Relaxed point defects in ZrNbO4 (C2/m)

Each is one defect in a periodic cell, named by the atoms that it adds and removes. Nearby atoms may have rearranged, and its site needn't be the most stable one. Unless it was free, the lattice is the bulk crystal's, which may come from another functional.

One interstitial H atom (HNb6O24Zr6, net moment 1 μB), relaxed in r2SCAN with the lattice free:
37
Lattice="-2.3476 3.9063 6.4865 4.3533 -1.9477 6.4404 0.0038 11.7124 0.0053" pbc="T T T"
O -0.024 7.863 2.143
O 0.007 3.912 2.154
O -0.026 11.647 2.167
O 1.927 -0.005 4.183
O 1.901 3.909 4.168
O 1.924 7.802 4.194
O 0.148 1.924 4.262
Nb -0.348 3.911 4.271
O 0.108 5.885 4.269
Nb -0.334 7.798 4.277
O 0.129 9.757 4.312
Nb -0.324 11.708 4.299
Zr 2.376 1.952 4.505
Zr 2.388 5.858 4.705
Zr 2.368 9.748 4.748
O -0.378 3.862 6.293
O -0.462 7.809 6.286
O -0.352 11.76 6.305
O 2.725 1.956 6.56
H 3.697 1.961 6.604
O 2.389 5.855 6.604
O 2.368 9.754 6.641
Zr -0.395 3.868 8.176
Zr -0.361 7.836 8.176
Zr -0.38 11.73 8.2
O 1.88 3.932 8.631
Nb 2.331 5.854 8.592
O 1.842 7.799 8.614
Nb 2.327 9.777 8.634
Nb 2.354 1.96 8.718
O 0.039 5.848 8.736
O 0.07 9.778 8.726
O 1.902 11.697 8.651
O 0.1 13.662 8.75
O 1.991 1.96 10.803
O 2.02 5.896 10.755
O 2.028 9.69 10.768

N in place of one O atom (NNb12O47Zr12, charge +1), loosely relaxed in r2SCAN:
72
Lattice="4.369 -5.8256 6.4102 4.369 5.8256 6.4102 -9.082 -5.8256 6.4962" pbc="T T T"
O -0.027 0.086 2.162
O 2.014 -0.02 4.203
O -2.301 -3.687 4.264
O 0.2 -1.952 4.336
Nb -0.31 -0.089 4.327
Zr -4.288 -3.852 4.729
Zr 2.451 -2.01 4.697
Zr 2.456 1.966 4.697
O -0.422 -3.897 6.274
O -0.483 -0.005 6.324
O 2.526 -5.829 6.539
O -4.283 -3.871 6.605
O 2.449 -1.999 6.585
O 2.437 1.931 6.58
Zr -0.437 -3.866 8.155
Zr -0.468 -0.017 8.215
Zr -7.092 -5.819 8.429
Nb 2.356 -5.908 8.53
O -4.937 -1.874 8.474
O 1.784 -0.021 8.527
O 1.824 3.882 8.534
Nb -4.4 -7.696 8.615
Nb -4.402 -3.923 8.616
O 1.827 -3.921 8.566
O -2.392 -3.661 8.635
Nb 2.326 -2.027 8.571
O 4.315 -1.721 8.596
Nb 2.322 1.843 8.568
O 4.313 2.135 8.594
N -4.831 -5.811 8.667
O 0.006 -5.841 8.667
O 0.056 -1.939 8.708
O 0.053 1.906 8.717
O -6.667 -7.783 8.784
O -6.694 -3.851 8.78
O -2.538 0.002 8.764
O -0.422 -7.762 10.577
O -0.402 -3.872 10.582
O 6.314 -1.935 10.567
O -0.479 0.012 10.634
O 6.318 1.898 10.557
O -4.662 -8.097 10.721
O -2.189 -5.813 10.704
O 2.072 -5.742 10.711
O 4.563 -3.92 10.715
O -4.667 -3.569 10.736
Nb 4.054 -2.034 10.697
O 2.062 -1.728 10.677
Nb 4.059 1.835 10.698
Nb -2.684 -7.748 10.751
Nb -2.684 -3.879 10.751
O 4.59 -0.025 10.751
O -2.173 -9.733 10.88
Zr 0.09 -5.816 10.92
O -2.168 -1.905 10.867
Nb -2.646 0.013 11.01
Zr 0.078 -1.94 11.14
Zr 6.848 -0.019 11.055
O -2.807 -7.663 12.737
O -2.801 -3.992 12.737
O 3.937 -1.993 12.682
O -2.749 -0.011 12.848
O 0.064 -5.835 12.9
O 0.093 -1.946 13.016
Zr -2.775 -7.75 14.627
Zr -2.774 -3.87 14.626
Zr 3.936 -1.997 14.567
Nb -0.064 -5.813 14.743
O -0.559 -3.936 14.867
O 1.975 -2.185 15.055
O -2.249 -5.813 15.161
O -0.162 -5.82 17.006

N in place of one O atom (NNb12O47Zr12, charge +3), loosely relaxed in r2SCAN:
72
Lattice="4.369 -5.8256 6.4102 4.369 5.8256 6.4102 -9.082 -5.8256 6.4962" pbc="T T T"
O -2.598 -1.905 2.161
O -0.038 -0.138 2.159
O 1.995 0.009 4.175
Nb -0.3 -3.785 4.276
O 0.246 -1.905 4.314
Nb -0.315 0.083 4.312
Zr -4.256 -3.879 4.727
Zr 2.489 -1.942 4.678
Zr 2.44 1.966 4.738
O -0.386 -3.852 6.248
O -0.472 0.037 6.302
O 2.508 -5.781 6.566
O -4.267 -3.724 6.597
O 2.482 -1.949 6.559
O 2.4 1.986 6.614
Zr -0.42 -3.869 8.123
Zr -0.477 0.046 8.184
Zr -7.108 -5.805 8.414
N -4.845 -5.813 8.493
Nb 2.348 -5.751 8.548
Nb 2.325 -1.847 8.543
O 1.757 0.008 8.533
O -2.368 -4.001 8.62
Nb -4.374 -3.874 8.597
O 1.83 -3.865 8.569
O 4.306 -2.018 8.552
O -4.908 -1.898 8.581
O 4.299 1.717 8.591
Nb 2.312 2.042 8.585
O 0.025 -5.826 8.693
O 0 -1.91 8.691
O 0.017 1.966 8.73
O -6.594 -7.782 8.771
O -2.534 -7.804 8.786
O -6.695 -3.859 8.8
O -2.545 0.062 8.775
O -4.526 -7.833 10.6
O -0.494 -7.771 10.593
O -0.41 -3.885 10.567
O 6.369 -1.905 10.588
O -0.501 0.011 10.622
O 6.356 1.965 10.55
O 2.068 -5.937 10.724
O -4.691 -3.952 10.748
Nb -2.696 -3.852 10.741
O 4.552 -3.857 10.706
O 2.066 -2.028 10.715
Nb 4.049 -1.846 10.732
O 4.616 0.01 10.746
O 2.084 1.713 10.686
O -2.197 -5.837 10.839
O -2.21 -1.923 10.77
Zr 0.09 -5.816 10.938
O -2.176 -9.71 10.951
Nb -2.644 -7.74 11.004
Zr 0.09 -1.956 10.956
Nb -2.651 0.018 11.007
Zr 6.847 0.049 11.094
O -2.806 -3.839 12.738
O 3.89 -1.947 12.713
O -2.746 -7.727 12.836
O -2.766 -0.072 12.827
O 0.046 -5.911 12.92
O 0.015 -1.969 12.906
Zr -2.799 -3.882 14.621
Zr 3.862 -1.942 14.598
Nb -0.072 -5.79 14.747
Zr -2.793 -7.765 14.826
O -0.553 -3.918 14.818
Nb -0.08 -1.82 14.759
O -2.23 -5.809 15.169
O -0.164 -5.764 17.004

N in place of one O atom (NNb12O47Zr12, charge +2, atomic moments summing to 0.9 μB), loosely relaxed in r2SCAN:
72
Lattice="4.369 -5.8256 6.4102 4.369 5.8256 6.4102 -9.082 -5.8256 6.4962" pbc="T T T"
O -0.036 0.102 2.16
O 2.027 -0.013 4.199
O -2.304 -3.708 4.278
O 0.205 -1.954 4.329
Nb -0.306 -0.085 4.326
Zr -4.291 -3.852 4.634
Zr 2.459 -1.998 4.71
Zr 2.475 1.965 4.689
O -0.466 -3.882 6.289
O -0.474 -0.007 6.317
O 2.513 -5.832 6.548
O -4.328 -3.874 6.56
O 2.443 -2 6.594
O 2.485 1.948 6.569
Zr -0.463 -3.864 8.168
Zr -0.472 -0.023 8.204
Zr -7.109 -5.823 8.43
O -4.936 -1.885 8.442
Nb 2.348 -5.904 8.533
Nb -4.41 -3.935 8.473
O 1.78 -0.013 8.523
O 1.819 3.88 8.542
Nb -4.397 -7.703 8.607
N -4.82 -5.804 8.625
O 1.791 -3.92 8.566
Nb 2.321 -2.031 8.573
O 4.306 -1.712 8.6
Nb 2.327 1.848 8.555
O 4.316 2.112 8.586
O -0.005 -5.833 8.67
O -2.451 -3.702 8.713
O 0.042 -1.942 8.716
O 0.041 1.91 8.719
O -6.663 -7.778 8.792
O -6.647 -3.852 8.754
O -2.539 -0.016 8.764
O -0.422 -7.756 10.565
O -0.439 -3.868 10.605
O 6.328 -1.942 10.56
O -0.484 0.012 10.618
O 6.331 1.902 10.557
O -4.661 -8.081 10.715
O -2.196 -5.804 10.726
O 2.078 -5.726 10.713
O 4.599 -3.92 10.716
O -4.61 -3.618 10.652
Nb 4.06 -2.036 10.697
O 2.074 -1.713 10.675
Nb 4.054 1.841 10.714
Nb -2.685 -7.736 10.753
O 4.594 -0.017 10.757
O -2.176 -9.73 10.866
Zr 0.099 -5.816 10.921
Nb -2.669 -3.868 10.888
O -2.165 -1.907 10.904
Nb -2.652 0.023 11.012
Zr 0.092 -1.929 11.139
Zr 6.85 -0.027 11.067
O -2.816 -7.669 12.739
O 3.946 -1.997 12.674
O -2.767 -3.999 12.784
O 0.056 -5.825 12.899
O -2.748 0.004 12.851
O 0.103 -1.956 13.013
Zr -2.786 -7.746 14.627
Zr 3.929 -1.985 14.557
Nb -0.06 -5.819 14.741
Zr -2.771 -3.873 14.722
O -0.556 -3.938 14.883
O 1.973 -2.185 15.056
O -2.242 -5.82 15.178
O -0.162 -5.837 17.008

N in place of one O atom (NNb12O47Zr12, charge -1), loosely relaxed in r2SCAN:
72
Lattice="4.369 -5.8256 6.4102 4.369 5.8256 6.4102 -9.082 -5.8256 6.4962" pbc="T T T"
O -2.493 -1.944 2.184
O -0.009 0.014 2.152
O 1.966 -0.002 4.187
O 0.145 -1.946 4.282
Nb -0.308 -0.007 4.278
Zr -4.325 -3.876 4.736
Zr 2.423 -1.957 4.682
Zr 2.423 1.953 4.682
O -0.378 -3.882 6.278
O -0.364 -0.004 6.282
O 2.394 -5.827 6.591
O -4.343 -3.804 6.614
O 2.405 -1.945 6.58
O 2.399 1.951 6.58
Zr -7.075 -5.821 8.211
Zr -0.403 -3.881 8.172
Zr -0.401 -0.003 8.174
Nb -4.4 -7.7 8.634
N -4.836 -5.82 8.629
Nb 2.346 -5.832 8.588
Nb -4.402 -3.935 8.632
O 1.878 -3.885 8.592
O -2.371 -3.817 8.587
O -4.902 -1.91 8.612
Nb 2.339 -1.948 8.581
O 4.352 -1.894 8.554
O -2.38 -0.018 8.58
O 1.874 -0.001 8.579
Nb 2.337 1.935 8.582
O 4.353 1.917 8.554
O 0.064 -5.827 8.684
O 0.07 -1.941 8.692
O 0.068 1.938 8.691
O -6.697 -7.778 8.766
O -6.702 -3.868 8.767
O -0.401 -7.762 10.588
O -0.398 -3.884 10.591
O 6.301 -1.937 10.588
O -0.405 0.002 10.614
O 6.304 1.933 10.588
Nb -2.682 -7.756 10.716
O -2.192 -5.823 10.733
O 2.044 -5.804 10.729
Nb -2.679 -3.882 10.719
O 4.512 -3.885 10.693
O -2.207 -1.936 10.73
O 2.029 -1.89 10.72
Nb 4.045 -1.949 10.684
Nb -2.681 0.008 10.723
O 4.499 -0.002 10.701
O 2.03 1.92 10.722
Nb 4.048 1.935 10.685
O -4.686 -7.937 10.776
O -4.686 -3.729 10.781
Zr 0.057 -5.822 11.14
Zr 0.044 -1.944 11.148
Zr 6.778 -0.003 11.103
O -2.744 -7.734 12.719
O -2.739 -3.921 12.722
O 3.987 -1.95 12.688
O -2.723 0.001 12.728
O 0.026 -5.826 13.021
O 0.027 -2.012 13.026
Zr -2.731 -7.756 14.613
Zr -2.73 -3.89 14.614
Zr 3.964 -1.949 14.581
Nb -0.039 -5.82 15.039
O -0.53 -3.914 15.02
O 1.998 -2.028 14.997
O -2.332 -5.823 15.186
O 2.161 -3.886 17.137
O -0.327 -5.838 17.195

One interstitial H atom (HNb12O48Zr12, charge +1), loosely relaxed in r2SCAN:
73
Lattice="4.369 -5.8256 6.4102 4.369 5.8256 6.4102 -9.082 -5.8256 6.4962" pbc="T T T"
O -0.04 0.069 2.141
O 1.965 -0.028 4.119
Nb -0.285 -0.084 4.21
O -2.325 -3.743 4.28
O 0.15 -1.949 4.349
Zr 2.443 1.917 4.635
Zr 2.429 -1.977 4.687
Zr -4.309 -3.853 4.75
O -0.409 -3.907 6.271
O -0.086 0.241 6.348
H 0.738 0.814 6.388
O 2.212 1.757 6.542
O 2.382 -5.831 6.581
O -4.315 -3.879 6.635
O 2.411 -1.949 6.58
Zr -7.113 -5.811 8.199
Zr -0.412 -3.936 8.161
Zr -0.455 -0.049 8.353
O -2.427 -0.104 8.516
O 4.309 2.123 8.55
O 1.843 3.843 8.536
Nb -4.391 -7.699 8.63
Nb 2.315 -5.918 8.571
O -4.877 -5.803 8.625
O -2.387 -4.001 8.606
O 1.845 -3.925 8.579
Nb -4.39 -3.813 8.629
Nb 2.338 -2.033 8.575
O -4.883 -1.927 8.624
O 4.332 -1.802 8.56
O 1.833 -0.044 8.609
Nb 2.316 1.842 8.585
O -6.661 -7.748 8.746
O 0.053 -5.87 8.697
O -6.671 -3.869 8.748
O 0.048 -1.982 8.69
O 0.058 1.903 8.735
O -0.409 -7.76 10.608
O -0.392 -3.882 10.616
O 6.323 -1.963 10.576
O -0.382 0.002 10.588
O 6.298 1.923 10.56
O -4.673 -7.946 10.75
Nb -2.675 -7.707 10.74
O -2.198 -5.816 10.741
O 2.073 -5.769 10.739
O 4.544 -3.913 10.651
Nb -2.662 -3.825 10.74
Nb 4.042 -2.031 10.688
O -2.176 -1.923 10.717
O 2.043 -1.834 10.708
O 4.527 -0.029 10.702
Nb -2.686 0.052 10.734
Nb 4.039 1.844 10.685
O -4.662 -3.982 10.787
Zr 0.073 -5.821 11.134
Zr 6.781 -0.021 11.099
Zr 0.076 -1.952 11.163
O -2.755 -7.778 12.731
O -2.736 -3.862 12.733
O 3.965 -2.005 12.686
O -2.766 -0.008 12.718
O -0.005 -5.847 13.025
O 0.055 -1.912 13.045
Zr -2.772 -7.742 14.621
Zr -2.778 -3.852 14.625
Zr 3.95 -1.989 14.579
Nb -0.052 -5.755 15.017
O -0.518 -3.87 15.006
O 1.972 -2.125 15.026
O -2.309 -5.803 15.152
O 2.192 -3.896 17.148
O -0.32 -5.914 17.155

One interstitial H atom (HNb12O48Zr12, charge -1), loosely relaxed in r2SCAN:
73
Lattice="4.369 -5.8256 6.4102 4.369 5.8256 6.4102 -9.082 -5.8256 6.4962" pbc="T T T"
O -0.005 -0.017 2.105
O -2.477 -1.961 2.214
O 1.955 0.001 4.123
Nb -0.299 0.006 4.202
O -2.343 -3.872 4.343
O 0.118 -1.933 4.259
Zr 2.434 1.945 4.645
Zr 2.412 -1.941 4.694
Zr -4.314 -3.871 4.762
O -0.356 -3.9 6.283
O -0.035 0.224 6.367
H 0.819 0.765 6.411
O 2.192 1.762 6.546
O 2.367 -5.823 6.591
O -4.341 -3.893 6.643
O 2.364 -1.917 6.58
Zr -7.098 -5.831 8.206
Zr -0.386 -3.905 8.167
Zr -0.44 -0.016 8.363
O 4.355 -1.939 8.517
O -2.405 -0.02 8.485
O 4.34 1.969 8.492
Nb 2.341 -5.836 8.608
O -2.36 -3.888 8.575
O 1.884 -3.892 8.649
Nb 2.34 -1.95 8.598
Nb 2.325 1.923 8.611
O -6.661 -7.767 8.748
Nb -4.386 -7.77 8.653
O -4.845 -5.823 8.691
O 0.074 -5.84 8.715
Nb -4.379 -3.884 8.655
O 0.05 -1.955 8.703
O -4.844 -1.947 8.688
O 1.86 -0.015 8.686
O 0.052 1.933 8.745
O -6.659 -3.885 8.76
O -0.399 -7.772 10.628
O -0.396 -3.896 10.622
O 4.508 -3.879 10.602
O 6.328 -1.94 10.587
O -0.391 -0.009 10.601
O 4.507 0.001 10.633
O 6.315 1.948 10.573
Nb -2.673 -7.775 10.729
O -2.223 -5.835 10.692
Nb -2.662 -3.892 10.733
O -2.209 -1.938 10.672
Nb 4.046 -1.941 10.681
Nb -2.687 -0.009 10.726
Nb 4.043 1.937 10.673
O -4.693 -7.772 10.806
O 2.057 -5.843 10.805
O -4.676 -3.871 10.839
O 2.029 -1.96 10.765
Zr 0.07 -5.835 11.147
Zr 6.772 0.007 11.113
Zr 0.065 -1.97 11.17
O -2.704 -7.798 12.741
O -2.685 -3.869 12.743
O 4.019 -1.964 12.702
O -2.728 -0.001 12.726
O -0.034 -5.835 13.034
O 0.015 -1.93 13.047
Zr -2.756 -7.767 14.626
Zr -2.76 -3.879 14.63
Zr 3.976 -1.951 14.586
Nb -0.042 -5.827 15.043
O 2.003 -1.951 14.981
O -0.472 -3.883 15.089
O -2.296 -5.824 15.159
O 2.162 -3.902 17.08
O -0.333 -5.821 17.2
